Relaxed structures from a DFT study of HfI4 adsorbed on bare Cu2O(111)

They can include metastable forms and reference structures, such as a clean host or a free molecule. Learned potentials proposed many of the starting structures, and made any amorphous part.

A slab (64 Cu, 1 Hf, 4 I and 32 O atoms), relaxed in r2SCAN+rVV10 with the first 48 atoms held:
101
Lattice="11.9648 0 0 -5.9824 10.3618 0 0 0 30" pbc="T T F"
O 3.5 1.739 5
O 9.482 1.739 5
O 0.509 6.92 5
O 6.491 6.92 5
Cu -1.04 2.603 5.627
Cu 4.942 2.603 5.627
Cu -4.031 7.784 5.627
Cu 1.951 7.784 5.627
Cu 3.378 0.077 5.687
Cu 9.361 0.077 5.687
Cu 2.124 2.662 5.716
Cu 8.107 2.662 5.716
Cu 0.387 5.258 5.687
Cu 6.369 5.258 5.687
Cu -0.867 7.843 5.716
Cu 5.116 7.843 5.716
O 0.505 3.472 6.111
O 6.487 3.472 6.111
O -2.486 8.653 6.111
O 3.496 8.653 6.111
Cu -2.011 4.684 6.224
Cu 3.971 4.684 6.224
Cu -5.002 9.865 6.224
Cu 0.98 9.865 6.224
O -0.15 0.395 7.472
O 5.833 0.395 7.472
O -3.141 5.576 7.472
O 2.841 5.576 7.472
Cu 0.05 3.676 7.914
Cu 6.032 3.676 7.914
Cu -2.941 8.857 7.914
Cu 3.041 8.857 7.914
Cu 1.334 1.229 8.211
Cu 4.325 1.218 8.158
Cu 7.316 1.229 8.211
Cu 10.307 1.218 8.158
Cu -1.658 6.41 8.211
Cu 1.334 6.399 8.158
Cu 4.325 6.41 8.211
Cu 7.316 6.399 8.158
Cu 2.772 3.872 8.253
Cu 8.754 3.872 8.253
Cu -0.219 9.053 8.253
Cu 5.763 9.053 8.253
O 2.842 2.11 8.836
O 8.824 2.11 8.836
O -0.149 7.291 8.836
O 5.833 7.291 8.836
O -0.23 3.854 9.732
O 5.702 3.856 9.728
O 2.746 8.985 9.728
O -3.322 9.054 9.729
Cu 2.83 7.223 10.318
Cu 5.707 2.123 10.398
Cu -1.713 4.744 10.4
Cu 1.278 4.705 10.425
Cu 7.205 4.73 10.386
Cu -3.196 7.327 10.398
Cu -1.776 9.87 10.353
Cu 1.261 9.875 10.37
Cu -0.277 2.151 10.498
Cu 4.234 4.714 10.501
Cu -4.812 9.915 10.473
Cu 4.187 9.877 10.496
Cu 8.786 2.04 10.669
Cu 2.675 2.144 10.662
Cu -0.154 6.916 10.725
Cu 5.637 7.314 10.66
O 5.72 0.358 10.988
O 8.727 5.591 11.026
O 11.636 0.42 11.173
O 2.741 5.561 11.189
Cu -1.549 8.158 12.142
Cu 1.585 6.58 12.323
O 8.755 2.021 12.513
O 2.544 2.167 12.497
O 5.492 7.369 12.492
Cu 8.468 0.218 12.745
Cu 2.669 0.316 12.658
Cu 4.198 2.969 12.685
Cu -1.791 3.176 12.698
Cu 1.018 3.188 12.689
Cu 5.653 5.535 12.677
Cu 7.17 8.176 12.671
Cu 5.554 0.543 12.84
Cu 7.182 2.947 12.751
Cu 3.831 8.141 12.751
Cu 8.36 5.468 12.859
Cu 0.038 0.176 12.988
O -0.395 4.229 13.111
O -3.103 8.869 13.142
O 5.687 3.82 13.218
Cu -0.639 6.024 13.223
O 2.269 8.877 13.309
Cu 0.581 8.315 13.592
O -0.93 7.535 14.373
Hf -2.523 8.429 15.023
I 5.065 0.573 15.221
I 8.09 5.855 15.245
I -5.327 10.105 15.302
I -2.536 8.52 17.793

A slab (64 Cu, 1 Hf, 4 I and 32 O atoms), relaxed in r2SCAN+rVV10 with the first 48 atoms held:
101
Lattice="11.9648 0 0 -5.9824 10.3618 0 0 0 30" pbc="T T F"
O 3.5 1.739 5
O 9.482 1.739 5
O 0.509 6.92 5
O 6.491 6.92 5
Cu -1.04 2.603 5.627
Cu 4.942 2.603 5.627
Cu -4.031 7.784 5.627
Cu 1.951 7.784 5.627
Cu 3.378 0.077 5.687
Cu 9.361 0.077 5.687
Cu 2.124 2.662 5.716
Cu 8.107 2.662 5.716
Cu 0.387 5.258 5.687
Cu 6.369 5.258 5.687
Cu -0.867 7.843 5.716
Cu 5.116 7.843 5.716
O 0.505 3.472 6.111
O 6.487 3.472 6.111
O -2.486 8.653 6.111
O 3.496 8.653 6.111
Cu -2.011 4.684 6.224
Cu 3.971 4.684 6.224
Cu -5.002 9.865 6.224
Cu 0.98 9.865 6.224
O -0.15 0.395 7.472
O 5.833 0.395 7.472
O -3.141 5.576 7.472
O 2.841 5.576 7.472
Cu 0.05 3.676 7.914
Cu 6.032 3.676 7.914
Cu -2.941 8.857 7.914
Cu 3.041 8.857 7.914
Cu 1.334 1.229 8.211
Cu 4.325 1.218 8.158
Cu 7.316 1.229 8.211
Cu 10.307 1.218 8.158
Cu -1.658 6.41 8.211
Cu 1.334 6.399 8.158
Cu 4.325 6.41 8.211
Cu 7.316 6.399 8.158
Cu 2.772 3.872 8.253
Cu 8.754 3.872 8.253
Cu -0.219 9.053 8.253
Cu 5.763 9.053 8.253
O 2.842 2.11 8.836
O 8.824 2.11 8.836
O -0.149 7.291 8.836
O 5.833 7.291 8.836
O 5.614 3.795 9.719
O -0.213 3.897 9.742
O 2.722 8.944 9.733
O -3.182 9.002 9.76
Cu -1.764 4.677 10.427
Cu 7.106 4.667 10.403
Cu 2.775 7.212 10.414
Cu -3.19 7.268 10.439
Cu 1.254 9.839 10.436
Cu -4.681 9.885 10.437
Cu 4.189 9.86 10.436
Cu 5.715 2.084 10.481
Cu -0.239 2.189 10.489
Cu 4.187 4.713 10.53
Cu -1.674 9.804 10.5
Cu 1.215 4.812 10.568
Cu -0.552 6.979 10.623
Cu 8.774 2.023 10.673
Cu 2.727 2.128 10.652
Cu 5.757 7.436 10.663
O 11.706 0.395 10.983
O 8.635 5.502 11.006
O 5.776 0.347 11.178
O 2.745 5.583 11.232
Cu 1.069 7.513 12.191
O 8.71 1.973 12.518
O 2.685 2.175 12.471
Cu -0.463 5.628 12.542
O 5.693 7.572 12.499
Cu 4.296 3.081 12.622
Cu 5.735 5.728 12.598
Cu -1.386 7.863 12.618
Cu 2.855 0.323 12.697
Cu 1.059 3.014 12.704
Cu 7.177 2.993 12.682
Cu -4.578 8.326 12.746
Cu 4.004 8.29 12.724
Cu 8.445 0.164 12.761
Cu 0.079 0.405 12.817
Cu 10.24 2.98 12.774
Cu -3.136 5.798 12.852
Cu 5.618 0.754 13.022
O 5.76 4.018 13.123
O 2.268 8.742 13.141
O -0.331 3.973 13.323
O -2.873 8.927 13.312
Cu 0.762 8.738 14.209
I 0.569 0.115 15.161
I -3.451 6.142 15.241
O -0.663 8.425 15.239
I 4.763 1.33 15.267
Hf -2.428 8.937 15.332
I -3.046 9.058 18.014

A slab (64 Cu and 32 O atoms), relaxed in r2SCAN+rVV10 with the first 48 atoms held:
96
Lattice="11.9648 0 0 -5.9824 10.3618 0 0 0 26" pbc="T T F"
O 3.5 1.739 5
O 9.482 1.739 5
O 0.509 6.92 5
O 6.491 6.92 5
Cu -1.04 2.603 5.627
Cu 4.942 2.603 5.627
Cu -4.031 7.784 5.627
Cu 1.951 7.784 5.627
Cu 3.378 0.077 5.687
Cu 9.361 0.077 5.687
Cu 2.124 2.662 5.716
Cu 8.107 2.662 5.716
Cu 0.387 5.258 5.687
Cu 6.369 5.258 5.687
Cu -0.867 7.843 5.716
Cu 5.116 7.843 5.716
O 0.505 3.472 6.111
O 6.487 3.472 6.111
O -2.486 8.653 6.111
O 3.496 8.653 6.111
Cu -2.011 4.684 6.224
Cu 3.971 4.684 6.224
Cu -5.002 9.865 6.224
Cu 0.98 9.865 6.224
O -0.15 0.395 7.472
O 5.833 0.395 7.472
O -3.141 5.576 7.472
O 2.841 5.576 7.472
Cu 0.05 3.676 7.914
Cu 6.032 3.676 7.914
Cu -2.941 8.857 7.914
Cu 3.041 8.857 7.914
Cu 1.334 1.229 8.211
Cu 4.325 1.218 8.158
Cu 7.316 1.229 8.211
Cu 10.307 1.218 8.158
Cu -1.658 6.41 8.211
Cu 1.334 6.399 8.158
Cu 4.325 6.41 8.211
Cu 7.316 6.399 8.158
Cu 2.772 3.872 8.253
Cu 8.754 3.872 8.253
Cu -0.219 9.053 8.253
Cu 5.763 9.053 8.253
O 2.842 2.11 8.836
O 8.824 2.11 8.836
O -0.149 7.291 8.836
O 5.833 7.291 8.836
O -0.267 3.886 9.723
O -3.295 9.056 9.718
O 2.678 9.065 9.727
O 5.798 3.778 9.762
Cu 1.364 4.667 10.175
Cu -3.173 7.305 10.295
Cu -1.8 9.996 10.267
Cu -0.237 2.137 10.352
Cu 7.286 4.696 10.446
Cu -1.709 4.839 10.408
Cu -4.772 9.923 10.397
Cu 4.189 9.921 10.385
Cu 4.309 4.665 10.475
Cu 2.691 7.344 10.462
Cu 1.153 9.836 10.463
Cu 5.726 2.079 10.563
Cu 5.592 7.264 10.648
Cu 2.763 2.17 10.669
Cu 8.907 2.296 10.662
Cu 0.04 7.291 10.769
O 11.678 0.407 11.033
O 2.791 5.579 11.035
O -3.207 5.645 11.124
O 5.652 0.321 11.195
Cu 1.387 5.738 12.302
Cu -0.756 9.304 12.386
O 2.623 2.303 12.502
O 9.112 2.482 12.499
O 5.265 7.257 12.455
Cu 1.382 8.2 12.53
Cu 8.072 6.683 12.584
Cu 4.298 3.051 12.72
Cu -0.399 1.261 12.767
Cu 7.422 3.165 12.753
Cu 1.105 3.332 12.794
Cu -1.409 3.594 12.78
Cu 5.688 5.498 12.756
Cu 8.931 0.681 12.851
Cu 3.873 8.381 12.855
Cu -0.769 6.476 13.104
Cu 1.999 0.736 13.201
O -0.048 4.763 13.238
Cu 6.477 8.406 13.184
O 5.835 3.789 13.285
O 2.508 9.398 13.411
O -1.296 8.111 13.632
Cu -2.987 8.697 13.709
O -4.507 9.616 14.066
